Relaxed structures from a DFT study of Ta(NtBu)(NEt2)3 adsorbed on fluorinated monoclinic ZrO2(-111), with 18.0 F per nm²

They can include metastable forms and reference structures, such as a clean host or a free molecule. Learned potentials proposed many of the starting structures, and made any amorphous part.

A slab (C16F64H39N4O64TaZr48), relaxed in r2SCAN+rVV10 with the first 64 atoms held:
236
Lattice="14.6517 0 0 -6.0015 12.1076 0 0 0 35" pbc="T T F"
F -1.188 3.018 5
F 6.138 3.018 5
F -4.189 9.071 5
F 3.137 9.071 5
F 3.344 3.913 5.579
F 10.669 3.913 5.579
F 0.343 9.966 5.579
F 7.669 9.966 5.579
F 3.648 1.282 5.81
F 10.974 1.282 5.81
F 0.647 7.336 5.81
F 7.973 7.336 5.81
F 1.18 2.117 5.916
F 8.506 2.117 5.916
F -1.821 8.17 5.916
F 5.505 8.17 5.916
F -1.558 5.227 6.113
F 5.767 5.227 6.113
F -4.559 11.281 6.113
F 2.767 11.281 6.113
F 6.365 0.936 6.454
F 13.691 0.936 6.454
F 3.365 6.99 6.454
F 10.69 6.99 6.454
Zr -0.658 3.302 6.788
Zr 6.668 3.302 6.788
Zr -3.659 9.356 6.788
Zr 3.667 9.356 6.788
O 1.018 4.455 6.852
O 8.344 4.455 6.852
O -1.983 10.508 6.852
O 5.343 10.508 6.852
Zr 2.614 3.014 7.079
Zr 9.94 3.014 7.079
Zr -0.387 9.068 7.079
Zr 6.939 9.068 7.079
Zr 4.585 0.244 7.25
Zr 11.911 0.244 7.25
Zr 1.585 6.298 7.25
Zr 8.91 6.298 7.25
F 4.723 2.578 7.526
F 12.049 2.578 7.526
F 1.722 8.632 7.526
F 9.048 8.632 7.526
Zr 0.621 0.079 7.721
Zr 7.947 0.079 7.721
Zr -2.38 6.133 7.721
Zr 4.946 6.133 7.721
F 2.638 0.884 7.911
F 9.964 0.884 7.911
F -0.362 6.938 7.911
F 6.963 6.938 7.911
O 3.226 4.962 7.962
O 10.552 4.962 7.962
O 0.225 11.016 7.962
O 7.551 11.016 7.962
O 0.502 2.165 8.222
O 7.828 2.165 8.222
O -2.498 8.219 8.222
O 4.827 8.219 8.222
O -1.274 4.549 8.47
O 6.051 4.549 8.47
O -4.275 10.602 8.47
O 3.051 10.602 8.47
O 4.83 0.612 9.189
O 12.16 0.623 9.192
O 1.817 6.673 9.201
O 9.138 6.666 9.215
O 2.861 2.915 9.506
O 10.199 2.899 9.533
O -0.118 8.937 9.524
O 7.159 8.901 9.494
O 7.675 0.138 9.835
O 0.342 0.161 9.829
O -2.651 6.183 9.833
O 4.656 6.192 9.833
Zr 2.798 5.011 10.136
Zr -0.18 11.03 10.12
Zr 7.161 10.991 10.09
Zr 10.132 5.029 10.162
O 5.219 10.34 10.245
Zr 0.958 2.182 10.346
Zr 8.286 2.182 10.342
O 0.882 4.309 10.295
O 8.229 4.305 10.325
Zr -2.067 8.24 10.315
Zr 5.281 8.228 10.326
O -2.085 10.339 10.282
Zr -1.11 4.748 10.53
Zr 6.22 4.763 10.523
Zr 3.23 10.807 10.525
O -1.062 2.615 10.625
O 6.272 2.635 10.591
O -4.051 8.69 10.562
O 3.266 8.682 10.583
Zr -4.13 10.812 10.558
Zr 4.344 1.945 10.717
Zr 11.67 1.913 10.727
Zr 1.359 7.995 10.774
Zr 8.682 8.01 10.815
O 9.835 0.746 11.035
O 2.493 0.785 11.021
O -0.527 6.81 11.064
O 6.802 6.776 11.058
O 8.646 10.087 11.187
O 11.634 4.042 11.392
O 4.299 4.064 11.364
O 1.316 10.098 11.389
O 12.648 0.13 11.696
O 5.353 0.265 11.654
O 2.304 6.309 11.707
O 9.769 6.352 11.729
O 8.543 2.418 12.418
O 1.205 2.476 12.421
O -2.055 8.365 12.438
O 5.503 8.511 12.409
O 6.617 4.717 12.646
O 3.758 10.84 12.598
O -3.416 10.941 12.607
O -0.721 4.76 12.669
F 7.564 0.049 12.909
O 11.349 1.907 12.904
O 3.993 1.988 12.873
O 8.227 7.929 12.943
O 0.887 8.049 12.943
F 0.276 0.035 12.978
F 4.465 6.103 13.065
Zr -0.824 6.85 13.149
Zr 2.254 0.814 13.167
Zr 9.601 0.77 13.172
Zr 6.544 6.833 13.18
F -2.839 6.019 13.289
F -0.561 10.402 13.331
F 9.878 4.402 13.507
F 2.521 4.462 13.531
Zr 13.029 0.586 13.569
Zr 5.603 0.667 13.581
Zr 4.661 3.918 13.639
Zr 11.985 3.846 13.66
Zr 2.522 6.77 13.699
Zr 9.852 6.864 13.738
Zr 1.541 10.03 13.776
F 7.073 10.236 13.927
O -1.08 2.435 13.962
O 6.228 2.497 14.007
O 3.144 8.651 13.951
Zr -2.549 9.722 14.002
Zr 4.857 9.704 14.021
Zr 7.912 3.646 14.065
Zr 0.547 3.664 14.129
O -4.319 8.772 14.319
F 8.105 5.879 14.369
F 0.725 5.983 14.42
F 5.258 11.968 14.391
F 3.868 0.075 14.491
F 1.489 1.79 14.792
F 8.857 1.76 14.77
F -1.514 7.835 14.771
F 5.788 7.847 14.775
F 2.979 11.115 14.82
F 5.863 5.021 14.887
F -1.347 4.731 14.993
F -4.286 11.212 14.975
F 0.532 11.708 15.023
F 3.933 3.182 15.248
F 11.239 3.124 15.271
F 0.918 9.129 15.332
Zr 8.794 9.977 15.258
F 7.893 11.97 15.333
F 3.27 6.148 15.356
F 10.461 6.091 15.409
F 8.362 8.164 15.816
F -2.05 10.019 15.834
F 8.134 3.83 15.941
F 5.056 9.905 15.933
F 0.969 3.904 15.962
H 6.983 10.103 16.548
H -2.274 7.808 16.923
H 0.549 0.386 16.961
H 10.693 7.446 17.144
H -3.118 11.434 17.056
H 6.754 5.404 17.151
H 11.922 5.371 17.336
H 6.593 7.15 17.312
N 8.963 10.405 17.399
H 8.974 6.428 17.466
C 7.47 10.258 17.542
H 12.837 0.227 17.685
C -2.992 7.479 17.678
C -5.16 11.784 17.734
C 6.874 6.238 17.84
C -3.658 11.819 17.916
H 7.253 9.305 18.039
H 2.64 0.751 18.066
H 5.634 11.124 18.137
C -2.662 6.077 18.165
C 6.692 11.382 18.192
C 8.315 6.301 18.328
H -1.646 6.033 18.561
H 6.171 6.092 18.662
N -3.084 8.502 18.72
H -1.007 8.593 18.723
H -5.641 12.089 18.663
H 8.599 5.342 18.779
H -3.348 11.256 18.798
H 11.294 5.768 18.949
Ta 9.688 8.961 18.934
H 6.968 11.488 19.241
N 8.543 7.386 19.3
C -1.838 8.842 19.392
H -1.804 9.926 19.536
N 9.593 9.882 20.438
H 7.051 6.513 20.495
H -1.648 7.068 20.635
C 7.989 7.064 20.621
C -1.665 8.153 20.739
H 2.121 0.164 20.87
H 14.272 0.081 20.982
H 9.214 5.306 20.98
H 7.744 7.995 21.134
H -0.732 8.47 21.212
H -2.493 8.417 21.398
C 8.954 6.246 21.47
H 9.874 6.807 21.642
H -2.906 10.985 21.6
C -5.044 10.623 21.674
H 7.444 10.799 21.715
C -3.83 11.558 21.695
C 8.32 11.448 21.782
H 8.506 6.006 22.438
H 2.206 0.01 22.632
H 8.286 11.978 22.737
H -4.06 9.046 22.799
H 8.826 8.984 22.869
C 9.687 9.653 22.858
H -4.946 10.208 23.799

A slab (C16F64H39N4O64TaZr48), relaxed in r2SCAN+rVV10 with the first 64 atoms held:
236
Lattice="14.6517 0 0 -6.0015 12.1076 0 0 0 35" pbc="T T F"
F -1.188 3.018 5
F 6.138 3.018 5
F -4.189 9.071 5
F 3.137 9.071 5
F 3.344 3.913 5.579
F 10.669 3.913 5.579
F 0.343 9.966 5.579
F 7.669 9.966 5.579
F 3.648 1.282 5.81
F 10.974 1.282 5.81
F 0.647 7.336 5.81
F 7.973 7.336 5.81
F 1.18 2.117 5.916
F 8.506 2.117 5.916
F -1.821 8.17 5.916
F 5.505 8.17 5.916
F -1.558 5.227 6.113
F 5.767 5.227 6.113
F -4.559 11.281 6.113
F 2.767 11.281 6.113
F 6.365 0.936 6.454
F 13.691 0.936 6.454
F 3.365 6.99 6.454
F 10.69 6.99 6.454
Zr -0.658 3.302 6.788
Zr 6.668 3.302 6.788
Zr -3.659 9.356 6.788
Zr 3.667 9.356 6.788
O 1.018 4.455 6.852
O 8.344 4.455 6.852
O -1.983 10.508 6.852
O 5.343 10.508 6.852
Zr 2.614 3.014 7.079
Zr 9.94 3.014 7.079
Zr -0.387 9.068 7.079
Zr 6.939 9.068 7.079
Zr 4.585 0.244 7.25
Zr 11.911 0.244 7.25
Zr 1.585 6.298 7.25
Zr 8.91 6.298 7.25
F 4.723 2.578 7.526
F 12.049 2.578 7.526
F 1.722 8.632 7.526
F 9.048 8.632 7.526
Zr 0.621 0.079 7.721
Zr 7.947 0.079 7.721
Zr -2.38 6.133 7.721
Zr 4.946 6.133 7.721
F 2.638 0.884 7.911
F 9.964 0.884 7.911
F -0.362 6.938 7.911
F 6.963 6.938 7.911
O 3.226 4.962 7.962
O 10.552 4.962 7.962
O 0.225 11.016 7.962
O 7.551 11.016 7.962
O 0.502 2.165 8.222
O 7.828 2.165 8.222
O -2.498 8.219 8.222
O 4.827 8.219 8.222
O -1.274 4.549 8.47
O 6.051 4.549 8.47
O -4.275 10.602 8.47
O 3.051 10.602 8.47
O 4.824 0.612 9.195
O 12.149 0.608 9.197
O 1.823 6.666 9.194
O 9.147 6.663 9.197
O 2.862 2.896 9.508
O 10.191 2.895 9.513
O 7.19 8.948 9.515
O -0.138 8.951 9.51
O 0.339 0.134 9.838
O 7.665 0.136 9.836
O -2.662 6.189 9.838
O 4.664 6.19 9.837
Zr 2.814 4.987 10.122
Zr 10.141 4.985 10.124
Zr -0.186 11.042 10.123
Zr 7.141 11.038 10.125
Zr 0.949 2.182 10.331
Zr 8.276 2.18 10.333
O 0.9 4.302 10.303
O 8.228 4.3 10.308
Zr -2.052 8.237 10.334
Zr 5.275 8.233 10.337
O -2.101 10.357 10.305
O 5.227 10.353 10.31
Zr -1.111 4.756 10.54
Zr 6.215 4.756 10.54
Zr -4.111 10.809 10.543
Zr 3.216 10.809 10.54
O -1.062 2.636 10.562
O 6.264 2.636 10.562
O -4.064 8.69 10.563
O 3.263 8.69 10.563
Zr 11.68 1.946 10.75
Zr 4.353 1.952 10.745
Zr 1.353 8.005 10.744
Zr 8.677 8 10.752
O 2.499 0.749 11.028
O 9.826 0.744 11.03
O -0.501 6.804 11.027
O 6.824 6.798 11.035
O 4.303 4.044 11.361
O 11.632 4.041 11.368
O 1.305 10.098 11.364
O 8.631 10.092 11.371
O 5.344 0.269 11.68
O 12.674 0.263 11.685
O 2.341 6.322 11.679
O 9.671 6.32 11.684
O 1.108 2.394 12.4
O 8.426 2.38 12.402
O 5.426 8.433 12.407
O -1.889 8.452 12.402
O -0.655 4.785 12.651
O 6.662 4.771 12.65
O -3.655 10.838 12.659
O 3.666 10.827 12.657
O 3.938 1.977 12.899
O 11.262 1.965 12.896
O 0.939 8.031 12.897
O 8.257 8.017 12.907
F 4.523 6.046 12.973
F -2.792 6.054 12.96
F -5.791 12.102 12.964
F 1.529 12.101 12.966
Zr 2.225 0.81 13.139
Zr 9.551 0.801 13.144
Zr -0.777 6.865 13.137
Zr 6.543 6.851 13.15
F 9.755 4.342 13.339
F 2.435 4.352 13.349
F -0.564 10.408 13.351
F 6.758 10.393 13.351
Zr 5.577 0.631 13.624
Zr 12.91 0.623 13.63
Zr 2.572 6.687 13.624
Zr 9.904 6.677 13.627
Zr 4.544 3.918 13.797
Zr 11.874 3.912 13.788
Zr 1.553 9.973 13.788
Zr 8.878 9.961 13.792
O -1.181 2.472 13.989
O 6.142 2.48 14.016
O -4.175 8.524 13.979
O 3.148 8.531 14.014
Zr 0.487 3.633 14.088
Zr 7.815 3.629 14.085
Zr -2.507 9.687 14.104
Zr 4.819 9.685 14.101
F 0.785 6.011 14.423
F 8.123 5.98 14.421
F -2.212 12.07 14.428
F 5.123 12.052 14.431
F 1.385 1.696 14.754
F 8.723 1.696 14.754
F -1.606 7.759 14.756
F 5.726 7.761 14.763
F -1.326 4.762 14.974
F 5.975 4.817 14.957
F 10.87 5.603 15.042
F -4.318 10.806 14.986
F 2.991 10.848 14.97
F 3.503 5.646 15.071
F 0.523 11.696 15.062
F 7.869 11.66 15.05
F 3.819 3.007 15.293
F 11.111 2.998 15.261
F 8.148 9.046 15.287
F 0.827 9.056 15.283
F 1.082 3.929 15.855
F 8.299 3.875 15.893
F -1.888 10.001 15.861
F 5.36 9.97 15.889
H -3.49 7.568 16.632
H 12.433 1.42 16.759
H 9.241 5.914 16.926
H -1.006 2.707 16.952
H 10.08 8.91 17.102
H 0.452 6.203 17.178
H -1.26 6.585 17.151
C 13.232 1.801 17.401
H 8.173 7.274 17.366
H 14.014 1.041 17.461
H 10.471 1.972 17.521
C -3.883 8.146 17.473
H -0.02 8.648 17.573
C 8.878 6.53 17.749
H 9.848 3.577 17.828
C -0.389 6.528 17.807
H -3.039 8.642 17.952
H 2.011 4.923 18.1
C 10.351 2.733 18.302
H 1.128 3.441 18.442
H 8.347 5.869 18.438
C -0.102 7.914 18.376
C 10.061 7.202 18.454
C 12.68 2.138 18.787
N 11.661 3.178 18.773
N -0.669 5.519 18.823
C 1.551 4.338 18.897
N 10.985 6.201 18.898
H 0.827 7.939 18.949
H 8.52 1.828 19.024
H -0.917 8.218 19.037
H 12.293 1.226 19.266
H 8.846 8.781 19.329
C 9.476 2.18 19.421
H -1.127 2.464 19.409
Ta 12.164 4.989 19.46
H 2.342 4.04 19.588
C 0.48 5.129 19.639
C 9.552 8.012 19.652
H 9.957 1.342 19.929
H 0.933 6.014 20.108
H 9.276 2.958 20.161
H 10.387 8.497 20.162
H 9.048 7.354 20.362
H 0.114 4.522 20.476
H -1.398 3.238 21.488
N 12.129 5.008 21.452
H -1.416 7.518 21.672
H 10.918 6.658 21.827
H 10.937 2.58 22.036
C 12.665 3.86 22.175
C -2.924 6.114 22.315
C -1.771 7.071 22.604
C 11.591 2.983 22.809
H -1.274 4.2 22.942
H -0.931 6.55 23.068
H 11.324 5.725 23.259
H -2.084 7.873 23.276
H 12.042 2.152 23.356
H 10.978 3.552 23.509

A slab (F64O64Zr48), relaxed in r2SCAN+rVV10 with the first 64 atoms held:
176
Lattice="14.6517 0 0 -6.0015 12.1076 0 0 0 28" pbc="T T F"
F -1.188 3.018 5
F 6.138 3.018 5
F -4.189 9.071 5
F 3.137 9.071 5
F 3.344 3.913 5.579
F 10.669 3.913 5.579
F 0.343 9.966 5.579
F 7.669 9.966 5.579
F 3.648 1.282 5.81
F 10.974 1.282 5.81
F 0.647 7.336 5.81
F 7.973 7.336 5.81
F 1.18 2.117 5.916
F 8.506 2.117 5.916
F -1.821 8.17 5.916
F 5.505 8.17 5.916
F -1.558 5.227 6.113
F 5.767 5.227 6.113
F -4.559 11.281 6.113
F 2.767 11.281 6.113
F 6.365 0.936 6.454
F 13.691 0.936 6.454
F 3.365 6.99 6.454
F 10.69 6.99 6.454
Zr -0.658 3.302 6.788
Zr 6.668 3.302 6.788
Zr -3.659 9.356 6.788
Zr 3.667 9.356 6.788
O 1.018 4.455 6.852
O 8.344 4.455 6.852
O -1.983 10.508 6.852
O 5.343 10.508 6.852
Zr 2.614 3.014 7.079
Zr 9.94 3.014 7.079
Zr -0.387 9.068 7.079
Zr 6.939 9.068 7.079
Zr 4.585 0.244 7.25
Zr 11.911 0.244 7.25
Zr 1.585 6.298 7.25
Zr 8.91 6.298 7.25
F 4.723 2.578 7.526
F 12.049 2.578 7.526
F 1.722 8.632 7.526
F 9.048 8.632 7.526
Zr 0.621 0.079 7.721
Zr 7.947 0.079 7.721
Zr -2.38 6.133 7.721
Zr 4.946 6.133 7.721
F 2.638 0.884 7.911
F 9.964 0.884 7.911
F -0.362 6.938 7.911
F 6.963 6.938 7.911
O 3.226 4.962 7.962
O 10.552 4.962 7.962
O 0.225 11.016 7.962
O 7.551 11.016 7.962
O 0.502 2.165 8.222
O 7.828 2.165 8.222
O -2.498 8.219 8.222
O 4.827 8.219 8.222
O -1.274 4.549 8.47
O 6.051 4.549 8.47
O -4.275 10.602 8.47
O 3.051 10.602 8.47
O 4.823 0.611 9.196
O 12.149 0.611 9.196
O 1.823 6.665 9.196
O 9.148 6.665 9.196
O 2.863 2.895 9.511
O 10.189 2.895 9.511
O -0.138 8.949 9.511
O 7.188 8.949 9.51
O 0.339 0.136 9.837
O 7.665 0.135 9.837
O -2.661 6.19 9.837
O 4.664 6.19 9.838
Zr 2.815 4.986 10.123
Zr 10.141 4.986 10.123
Zr -0.186 11.04 10.123
Zr 7.14 11.04 10.123
Zr 0.949 2.181 10.335
Zr 8.275 2.181 10.335
O 0.901 4.301 10.307
O 8.227 4.3 10.307
Zr -2.051 8.235 10.334
Zr 5.275 8.235 10.334
O -2.1 10.354 10.307
O 5.226 10.354 10.307
Zr -1.11 4.755 10.541
Zr 6.216 4.755 10.542
Zr -4.111 10.809 10.541
Zr 3.215 10.809 10.541
O -1.062 2.636 10.564
O 6.263 2.636 10.564
O -4.063 8.69 10.563
O 3.263 8.69 10.564
Zr 4.353 1.949 10.748
Zr 11.678 1.949 10.748
Zr 1.352 8.003 10.748
Zr 8.678 8.003 10.748
O 2.501 0.746 11.032
O 9.826 0.747 11.032
O -0.5 6.8 11.032
O 6.825 6.801 11.032
O 4.304 4.042 11.364
O 11.63 4.042 11.365
O 1.304 10.096 11.364
O 8.629 10.096 11.363
O 5.346 0.267 11.681
O 12.672 0.267 11.681
O 2.345 6.321 11.681
O 9.67 6.32 11.681
O 1.103 2.385 12.404
O 8.429 2.385 12.404
O -1.897 8.438 12.404
O 5.428 8.438 12.403
O -0.657 4.777 12.654
O 6.67 4.777 12.654
O -3.658 10.83 12.654
O 3.669 10.83 12.653
O 3.938 1.972 12.904
O 11.264 1.972 12.904
O 0.938 8.026 12.903
O 8.264 8.026 12.903
F -2.795 6.046 12.969
F 4.531 6.046 12.97
F -5.796 12.099 12.969
F 1.53 12.1 12.969
Zr 2.223 0.802 13.145
Zr 9.549 0.803 13.145
Zr -0.778 6.857 13.144
Zr 6.548 6.857 13.144
F 2.436 4.345 13.352
F 9.762 4.345 13.352
F -0.564 10.398 13.353
F 6.762 10.398 13.354
Zr 5.58 0.63 13.624
Zr 12.906 0.63 13.624
Zr 2.579 6.684 13.624
Zr 9.905 6.684 13.624
Zr 4.548 3.914 13.801
Zr 11.874 3.914 13.8
Zr 1.548 9.968 13.8
Zr 8.875 9.967 13.8
O -1.179 2.476 14.016
O 6.147 2.477 14.016
O -4.179 8.53 14.017
O 3.147 8.531 14.016
Zr 0.492 3.634 14.098
Zr 7.818 3.634 14.098
Zr -2.508 9.687 14.098
Zr 4.818 9.688 14.098
F 0.796 6.001 14.425
F 8.122 6.001 14.426
F -2.205 12.054 14.425
F 5.122 12.053 14.426
F 1.401 1.705 14.757
F 8.727 1.706 14.757
F -1.599 7.76 14.756
F 5.727 7.76 14.756
F -1.335 4.796 14.968
F 5.991 4.796 14.968
F -4.336 10.851 14.968
F 2.989 10.853 14.966
F 3.519 5.635 15.063
F 10.845 5.634 15.062
F 0.518 11.69 15.063
F 7.845 11.689 15.062
F 3.821 3.003 15.295
F 11.147 3.003 15.294
F 0.822 9.058 15.295
F 8.147 9.058 15.295
F 1.033 3.915 15.883
F 8.359 3.915 15.884
F -1.969 9.967 15.884
F 5.353 9.966 15.885

The free adsorbate (C16H39N4Ta), relaxed in r2SCAN+rVV10:
60
C16H39N4Ta
Ta -0.005 0.121 -0.275
C 0.02 0.926 3.658
C 0.394 1.782 2.442
C -0.52 3.012 2.378
C 1.856 2.23 2.567
N 0.231 1.007 1.246
H -1.022 0.61 3.593
H 0.154 1.488 4.586
H 0.648 0.034 3.697
H -0.432 3.611 3.288
H -1.56 2.699 2.265
H -0.257 3.637 1.523
H 2.148 2.825 1.7
H 2.512 1.359 2.623
H 2.002 2.832 3.467
C -1.328 -2.691 2.23
C -1.983 -1.647 1.333
N -1.253 -1.39 0.097
C -1.248 -2.495 -0.857
C -2.625 -2.86 -1.404
H -0.307 -2.388 2.472
H -1.291 -3.673 1.756
H -1.887 -2.796 3.162
H -2.051 -0.701 1.871
H -3.014 -1.95 1.106
H -0.776 -3.388 -0.423
H -0.602 -2.215 -1.701
H -3.265 -3.278 -0.627
H -2.533 -3.608 -2.193
H -3.124 -1.98 -1.815
C -3.171 1.039 -2.317
C -1.709 0.742 -2.633
N -0.769 1.328 -1.686
C -0.692 2.783 -1.765
C 0.702 3.296 -1.446
H -3.834 0.57 -3.048
H -3.363 2.113 -2.331
H -3.422 0.66 -1.324
H -1.47 1.093 -3.649
H -1.567 -0.346 -2.652
H -0.963 3.092 -2.784
H -1.42 3.259 -1.093
H 1.429 2.898 -2.156
H 0.733 4.387 -1.486
H 1.004 2.984 -0.444
C 3.07 -1.469 1.081
C 3.04 -0.463 -0.062
N 1.801 -0.515 -0.837
C 1.957 -1.012 -2.196
C 2.368 -2.479 -2.283
H 4.004 -1.396 1.644
H 2.967 -2.49 0.708
H 2.241 -1.274 1.765
H 3.891 -0.636 -0.732
H 3.168 0.544 0.348
H 1.009 -0.869 -2.733
H 2.691 -0.396 -2.739
H 2.453 -2.796 -3.325
H 3.335 -2.643 -1.806
H 1.636 -3.116 -1.782
